Relaxed surfaces of Ba4MgSb3O12 (Im-3m)

Miller indices refer to the conventional cell with roughly a = 8.2 Å. A slab's termination, or an adsorbate's site, needn't be the most stable one. Unless it was free, the lattice is the bulk crystal's, which may come from another functional.

A (211) slab (16 Ba, 4 Mg, 48 O and 12 Sb atoms), relaxed in r2SCAN:
80
Lattice="7.1568 0 0 0 11.687 0 0 0 29.295" pbc="T T F"
Ba 4.148 2.953 8.098
Sb 6.974 8.815 8.102
O 3.478 5.669 8.247
O 5.766 1.345 8.903
O 5.951 4.51 8.946
O 6.037 7.31 8.888
O 5.993 10.19 8.946
Ba 0.857 0.325 9.517
Ba 1.187 5.646 9.542
Sb 4.778 5.893 9.614
O 1.19 8.812 9.577
O 1.408 2.924 9.674
Mg 4.814 11.621 9.865
O 3.542 1.462 10.608
O 3.692 4.337 10.646
O 3.589 7.313 10.576
O 3.494 10.219 10.6
Ba 6.055 2.949 11.153
Sb 2.385 8.781 11.205
Sb 2.445 2.919 11.298
O 5.866 5.954 11.282
Ba 5.939 8.731 11.359
O 6.05 11.661 11.474
O 1.284 4.291 12.135
O 1.259 7.43 12.055
O 1.171 1.434 12.165
O 1.177 10.215 12.167
Ba 3.588 5.849 12.937
Mg 7.152 5.832 12.913
O 3.559 2.863 13.028
O 3.572 8.791 13.003
Sb 0.029 11.676 13.014
Ba 3.56 11.679 12.989
O 5.983 1.444 13.843
O 5.89 4.288 13.831
O 5.889 7.396 13.858
O 5.977 10.227 13.853
Sb 4.787 2.913 14.634
Ba 1.202 8.763 14.642
O 1.148 11.686 14.593
Ba 1.184 2.92 14.653
O 1.238 5.842 14.702
Sb 4.755 8.756 14.661
O 3.654 1.553 15.437
O 3.566 4.383 15.442
O 3.559 7.288 15.452
O 3.652 10.131 15.464
O 5.97 2.947 16.292
Sb 2.357 5.833 16.281
Ba 5.983 5.835 16.305
O 5.984 8.706 16.267
Ba 5.954 0.005 16.358
Mg 2.391 11.675 16.382
O 1.209 4.372 17.128
O 1.214 7.277 17.13
O 1.126 1.586 17.24
O 1.102 10.135 17.16
O 3.492 5.818 17.821
Ba 3.603 2.888 17.936
O 3.676 0.11 18.013
Sb 7.098 8.762 17.997
Sb 0.001 2.937 18.09
Ba 3.488 8.792 18.142
O 5.85 10.18 18.649
O 5.954 1.469 18.719
O 6.048 4.375 18.695
O 6 7.305 18.687
Mg 4.729 5.778 19.43
O 0.978 8.768 19.621
Sb 4.764 0.05 19.681
O 1.196 2.968 19.718
Ba 1.529 6.169 19.778
Ba 1.199 11.49 19.753
O 3.55 4.347 20.349
O 3.592 10.353 20.349
O 3.505 1.467 20.407
O 3.776 7.189 20.392
O 6.064 11.513 21.048
Sb 2.568 2.972 21.193
Ba 5.394 8.797 21.197

A (211) slab (16 Ba, 4 Mg, 48 O and 12 Sb atoms), relaxed in r2SCAN with the first 40 atoms held:
80
Lattice="7.1568 0 0 0 11.687 0 0 0 30.9474" pbc="T T F"
O 3.627 5.843 12.152
O 6.013 1.52 12.892
O 5.964 4.383 12.926
O 5.964 7.304 12.926
O 6.013 10.167 12.892
Ba 1.193 0 13.77
Mg 4.771 0 13.77
O 1.193 2.922 13.77
Ba 1.193 5.843 13.77
Sb 4.771 5.843 13.77
O 1.193 8.765 13.77
O 3.53 1.52 14.647
O 3.578 4.383 14.613
O 3.578 7.304 14.613
O 3.53 10.167 14.647
O 5.915 5.843 15.388
O 6.013 0 15.525
Sb 2.386 2.922 15.457
Ba 5.964 2.922 15.457
Sb 2.386 8.765 15.457
Ba 5.964 8.765 15.457
O 1.193 1.461 16.3
O 1.241 4.323 16.266
O 1.241 7.364 16.266
O 1.193 10.226 16.3
Sb 0 0 17.143
Ba 3.578 0 17.143
O 3.578 2.922 17.143
Mg 0 5.843 17.143
Ba 3.578 5.843 17.143
O 3.578 8.765 17.143
O 5.964 1.461 17.987
O 5.915 4.323 18.021
O 5.915 7.364 18.021
O 5.964 10.226 17.987
O 1.144 0 18.761
Ba 1.193 2.922 18.83
Sb 4.771 2.922 18.83
Ba 1.193 8.765 18.83
Sb 4.771 8.765 18.83
O 6.35 1.612 8.148
Sb 4.933 2.778 8.642
Ba 1.445 2.63 8.792
O 1.454 0.131 9.031
O 3.8 1.451 9.588
O 3.418 4.719 9.587
Sb 2.884 11.233 10.121
Ba 6.365 11.521 10.154
O 5.871 3.181 10.423
Ba 5.709 5.916 10.372
O 5.912 8.666 10.53
Mg 2.249 5.707 10.736
O 1.086 1.647 11.249
O 0.966 4.406 11.331
O 1.193 7.294 11.375
O 1.267 10.152 11.352
O 3.462 0.027 12.028
Ba 3.527 2.749 11.996
Sb 7.082 2.925 12.048
Sb 0.02 8.772 11.977
Ba 3.645 8.836 12.149
O 1.383 6.014 18.793
O 3.545 1.427 19.498
O 3.575 4.41 19.46
O 3.599 7.445 19.624
O 3.749 10.232 19.586
Mg 2.439 11.488 20.205
O 6.059 8.859 20.317
O 5.92 2.773 20.35
Sb 2.353 5.787 20.501
Ba 5.94 0.172 20.661
Ba 6.002 5.522 20.895
O 1.168 4.433 21.049
O 1.304 7.569 21.256
O 1.298 10.289 21.369
O 3.596 5.999 21.905
Sb 7.123 8.904 21.991
Ba 3.756 8.459 22.385
O 5.946 10.266 22.657
O 6.179 7.5 22.835

A (100) slab (12 Ba, 3 Mg, 36 O and 9 Sb atoms), relaxed in r2SCAN with the first 20 atoms held:
60
Lattice="8.2639 0 0 0 8.2639 0 0 0 26.2141" pbc="T T F"
Mg 0 0 12.032
O 2.15 0 12.032
Sb 4.132 0 12.032
O 6.114 0 12.032
O 4.132 2.066 12.032
O 0 2.15 12.032
Sb 0 4.132 12.032
O 2.066 4.132 12.032
Sb 4.132 4.132 12.032
O 6.198 4.132 12.032
O 0 6.114 12.032
O 4.132 6.198 12.032
O 4.132 4.132 14.014
O 4.132 0 14.098
Ba 2.066 2.066 14.098
Ba 6.198 2.066 14.098
O 0 4.132 14.098
Ba 2.066 6.198 14.098
Ba 6.198 6.198 14.098
O 0 0 14.182
Sb 0 0 7.702
O 2.191 0 7.979
Sb 4.132 0 8.019
O 6.073 0 7.979
O 0 2.191 7.979
Sb 0 4.132 8.019
Mg 4.132 4.132 8.026
O 0 6.073 7.979
O 4.132 1.956 8.053
O 1.956 4.132 8.053
O 6.308 4.132 8.053
O 4.132 6.308 8.053
O 0 0 9.709
Ba 2.039 2.039 9.828
Ba 6.225 2.039 9.828
Ba 2.039 6.225 9.828
Ba 6.225 6.225 9.828
O 4.132 0 10.066
O 0 4.132 10.066
O 4.132 4.132 10.115
Mg 4.132 4.132 16.129
Sb 0 0 16.17
O 2.075 0 16.167
Sb 4.132 0 16.183
O 6.188 0 16.167
O 4.132 1.986 16.153
O 0 2.075 16.167
Sb 0 4.132 16.183
O 1.986 4.132 16.153
O 6.278 4.132 16.153
O 0 6.188 16.167
O 4.132 6.278 16.153
O 0 0 18.129
Ba 2.179 2.179 18.092
Ba 6.085 2.179 18.092
Ba 2.179 6.085 18.092
Ba 6.085 6.085 18.092
O 4.132 0 18.166
O 0 4.132 18.166
O 4.132 4.132 18.238

A (321) slab (20 Ba, 5 Mg, 60 O and 15 Sb atoms), relaxed in r2SCAN with the first 34 atoms held:
100
Lattice="7.1568 0 0 -2.3856 17.8521 0 0 0 26.8432" pbc="T T F"
O 5.915 4.157 11.698
O 3.53 8.542 11.788
O 1.193 13.07 11.765
O -1.193 17.533 11.765
O 1.241 2.498 12.272
Sb 2.386 7.013 12.317
Ba 5.964 7.013 12.317
Ba 1.193 15.939 12.317
Sb 4.771 15.939 12.317
O 3.53 11.528 12.362
O 1.241 5.484 12.847
O 3.578 0.956 12.869
O -1.144 9.869 12.937
O 3.578 14.345 12.869
Mg 0 3.825 13.422
Ba 3.578 3.825 13.422
O 1.193 8.288 13.422
Ba -1.193 12.752 13.422
Sb 2.386 12.752 13.422
O 3.578 17.215 13.422
O -1.241 15.634 13.906
O 5.915 2.167 13.996
O 3.578 6.695 13.974
O 1.193 11.158 13.974
Ba 1.193 0.638 14.526
Sb 4.771 0.638 14.526
Sb 0 9.564 14.526
Ba 3.578 9.564 14.526
O 1.241 13.975 14.481
O 5.915 5.153 14.571
O 1.241 3.494 15.146
O 5.964 7.97 15.078
O 3.578 12.433 15.078
O 1.241 16.961 15.056
Ba 4.202 1.727 8.043
Sb 2.135 10.837 8.017
O 1.085 6.511 8.064
O 3.252 17.56 8.172
O 1.166 9.234 8.601
O 3.546 4.771 8.698
O -1.367 14.047 8.704
Ba -1.578 16.756 8.855
Ba 3.494 7.457 9.001
O 5.901 3.169 9.136
Sb 0.017 7.628 9.133
O 1.191 12.189 9.08
O 3.423 10.576 9.435
Mg 2.247 16.524 9.4
O 1.369 1.523 9.582
O 5.906 6.116 9.655
O 1.206 14.913 9.701
Ba 1.142 4.281 9.815
O 5.92 8.799 10.022
Sb -0.097 13.476 10.008
Sb 4.798 4.436 10.102
Ba 3.625 13.318 10.123
O 3.606 0.081 10.252
O 1.166 7.383 10.738
O -1.132 11.958 10.726
O 3.687 16.201 10.738
O 3.621 2.844 10.755
Mg 4.755 10.239 11.071
Sb 2.396 1.297 11.201
Ba 6.065 1.375 11.219
Ba 1.105 10.296 11.248
O 3.575 5.778 11.26
O -1.153 14.707 11.354
O 3.573 1.889 15.537
Ba 1.197 6.286 15.494
Sb 4.778 6.331 15.65
O -1.265 10.749 15.56
Mg -0.055 15.295 15.621
Ba 3.398 15.201 15.853
O 5.93 0.268 16.11
O 3.581 4.776 16.058
O 1.076 9.27 16.115
O -1.301 13.588 16.129
O 3.716 7.608 16.633
Sb 2.353 3.181 16.74
Sb 4.77 12.043 16.8
Ba 5.843 3.181 16.88
Ba 1.233 12.451 16.901
O -1.137 16.81 16.912
O 1.132 1.624 17.126
O 3.626 10.407 17.21
O 6.045 6.12 17.308
O 0.92 14.999 17.338
Mg 2.426 8.793 17.428
Sb 7.079 0.106 17.742
O 1.16 4.576 17.677
Ba -1.207 9.061 17.746
O 3.665 13.265 17.774
Ba 1.314 17.68 17.869
O 3.53 2.762 18.123
O -1.051 11.665 18.177
O 1.149 7.555 18.362
O 3.837 16.38 18.417
Ba -1.355 14.591 18.641
O 6.054 1.314 18.739
Sb 0.256 5.898 18.79

A (210) slab (24 Ba, 6 Mg, 72 O and 18 Sb atoms), relaxed in r2SCAN:
120
Lattice="8.2639 0 0 0 18.4787 0 0 0 26.8872" pbc="T T F"
O 0.01 18.475 8.046
O 8.225 9.386 8.132
Ba 6.225 4.65 8.186
Ba 1.839 14.088 8.192
O 6.145 2.048 8.735
O 1.927 11.304 8.71
Sb 0.048 1.747 8.784
Sb 4.211 11.213 8.849
O 2.096 1.731 9.018
O 8.111 6.426 9.039
O 4.324 6.513 8.959
O 0.213 15.632 8.991
O 3.972 15.699 8.971
Sb 0 11.028 9.054
O 6.276 11.035 9.15
Mg 4.099 2.009 9.214
Ba 6.443 17.127 9.283
Ba 1.993 8.161 9.461
Ba 1.951 17.473 9.674
Ba 6.236 8.287 9.763
O 0.014 12.805 9.808
O 8.188 3.729 9.881
O 4.221 3.83 9.9
O 4.092 12.897 9.879
O 4 10.084 10.434
O 8.169 0.969 10.714
Sb 0.038 5.528 10.719
O 2.076 5.638 10.729
Sb 4.113 5.614 10.663
Mg 8.177 14.717 10.714
Sb 4.151 14.808 10.673
O 4.222 0.81 10.752
O 6.204 5.517 10.829
O 0.179 10.151 10.819
O 6.076 14.8 10.829
O 2.208 14.662 10.857
Ba 2.006 2.803 11.585
Ba 6.242 2.763 11.606
O 4.136 7.301 11.64
O 0.03 7.42 11.621
Ba 2.099 12.009 11.641
Ba 6.201 12.065 11.671
O 4.104 16.611 11.702
O 8.245 16.75 11.65
O 2.068 0.037 12.421
Sb 8.243 0.003 12.496
O 4.046 4.641 12.52
O 0.083 4.697 12.481
Mg 4.1 9.182 12.473
O 6.338 9.267 12.45
Sb 4.143 18.455 12.477
O 6.189 0.005 12.607
Sb 0.021 9.222 12.586
O 8.209 13.748 12.637
O 4.196 13.831 12.574
O 1.964 9.219 12.653
O 0.017 1.745 13.405
O 4.111 1.866 13.365
Ba 2.075 6.481 13.449
Ba 6.207 6.454 13.439
Ba 2.052 15.693 13.428
O 8.243 11.069 13.522
O 4.149 11.19 13.482
Ba 6.184 15.721 13.46
O 6.096 3.716 14.235
Sb 4.153 3.713 14.301
O 2.057 12.93 14.28
O 0.064 17.582 14.313
O 4.077 17.666 14.25
O 2.206 3.669 14.437
Mg 8.232 3.753 14.414
O 4.215 8.239 14.406
O 8.178 8.294 14.367
Sb 4.111 12.932 14.391
Sb 0.011 12.959 14.41
O 6.2 12.898 14.466
Ba 2.069 0.871 15.216
Ba 6.231 0.926 15.246
O 0.004 5.634 15.247
O 4.113 14.663 15.237
O 8.236 14.803 15.185
O 4.162 5.515 15.267
Ba 6.138 10.132 15.302
Ba 2.11 10.172 15.281
O 6.34 16.752 16.03
O 4.311 2.785 16.068
O 2.072 7.418 16.058
O 0.09 12.126 16.135
O 1.944 16.614 16.059
O 6.208 7.297 16.158
Sb 8.245 7.321 16.224
Sb 4.17 7.407 16.168
O 4.037 11.966 16.173
Sb 0.019 16.605 16.214
Mg 4.045 16.697 16.173
O 8.132 2.852 16.453
O 8.224 0.038 17.008
O 0.089 9.106 16.987
O 4.057 9.206 17.006
O 4.146 0.13 17.079
Ba 2.104 4.649 17.124
Ba 6.083 13.94 17.213
Ba 6.125 4.774 17.427
Ba 2.311 14.287 17.604
O 2.144 1.9 17.737
Mg 8.231 10.926 17.674
Sb 4.132 1.907 17.833
O 3.979 6.51 17.848
O 0.192 6.422 17.929
O 6.228 11.204 17.869
O 8.104 15.714 17.916
O 4.345 15.782 17.896
Sb 0.079 1.722 18.038
Sb 4.18 11.188 18.104
O 6.059 1.632 18.178
O 2.013 10.887 18.152
Ba 2.093 8.285 18.701
Ba 5.971 17.326 18.695
O 4.093 3.549 18.755
O 4.142 12.939 18.842

A (110) slab (16 Ba, 4 Mg, 48 O and 12 Sb atoms), relaxed in r2SCAN:
80
Lattice="8.2639 0 0 0 11.687 0 0 0 27.487" pbc="T T F"
O 5.859 0 7.781
Sb 0.249 0 7.989
O 2.145 0 8.182
Ba 6.08 2.68 8.165
Ba 6.08 9.007 8.165
Mg 4.034 0 8.413
O 8.147 1.403 9.396
O 8.147 10.284 9.396
O 8.117 4.214 9.455
O 4.299 4.26 9.468
O 4.299 7.427 9.468
O 8.117 7.473 9.455
O 4.242 1.478 9.656
O 4.242 10.209 9.656
Ba 2.087 5.843 10.22
Ba 6.171 5.843 10.735
Sb 0.037 2.911 10.83
Sb 0.037 8.776 10.83
O 2.066 2.936 10.894
Sb 4.105 2.959 10.876
Sb 4.105 8.728 10.876
O 2.066 8.751 10.894
Ba 2.077 0 10.963
Ba 6.218 0 10.961
O 6.232 2.84 10.951
O 6.232 8.847 10.951
O 0.07 1.535 12.21
O 0.07 10.152 12.21
O 4.134 4.284 12.292
O 0.049 4.392 12.254
O 0.049 7.295 12.254
O 4.134 7.403 12.292
O 4.088 1.47 12.377
O 4.088 10.217 12.377
Mg 4.114 5.843 13.643
O 6.337 5.843 13.637
O 6.092 0 13.718
Ba 6.207 2.909 13.737
Sb 0.022 5.843 13.657
Ba 6.207 8.778 13.737
Sb 4.153 0 13.83
Mg 8.246 0 13.844
Ba 2.075 2.935 13.75
O 1.96 5.843 13.769
Ba 2.075 8.752 13.75
O 2.205 0 13.85
O 8.22 4.374 15.11
O 8.22 7.313 15.11
O 4.181 1.452 15.233
O 0.002 1.56 15.195
O 0.002 10.127 15.195
O 4.181 10.235 15.233
O 4.202 4.308 15.277
O 4.202 7.379 15.277
O 2.1 3.004 16.536
Ba 2.086 5.843 16.526
Ba 6.209 5.843 16.524
O 2.1 8.683 16.536
O 6.198 2.908 16.593
Sb 8.237 2.885 16.611
O 6.198 8.779 16.593
Sb 8.237 8.802 16.611
Sb 4.169 2.933 16.657
Sb 4.169 8.754 16.657
Ba 2.039 0 16.752
Ba 6.219 0 17.267
O 0.11 4.365 17.831
O 0.11 7.322 17.831
O 0.167 1.584 18.019
O 3.985 1.63 18.032
O 0.167 10.103 18.019
O 3.985 10.057 18.032
O 4.015 4.44 18.091
O 4.015 7.247 18.091
Mg 8.166 5.843 19.074
Ba 1.948 3.164 19.322
O 6.277 5.843 19.305
Ba 1.948 8.523 19.322
Sb 4.381 5.843 19.498
O 1.727 5.843 19.706
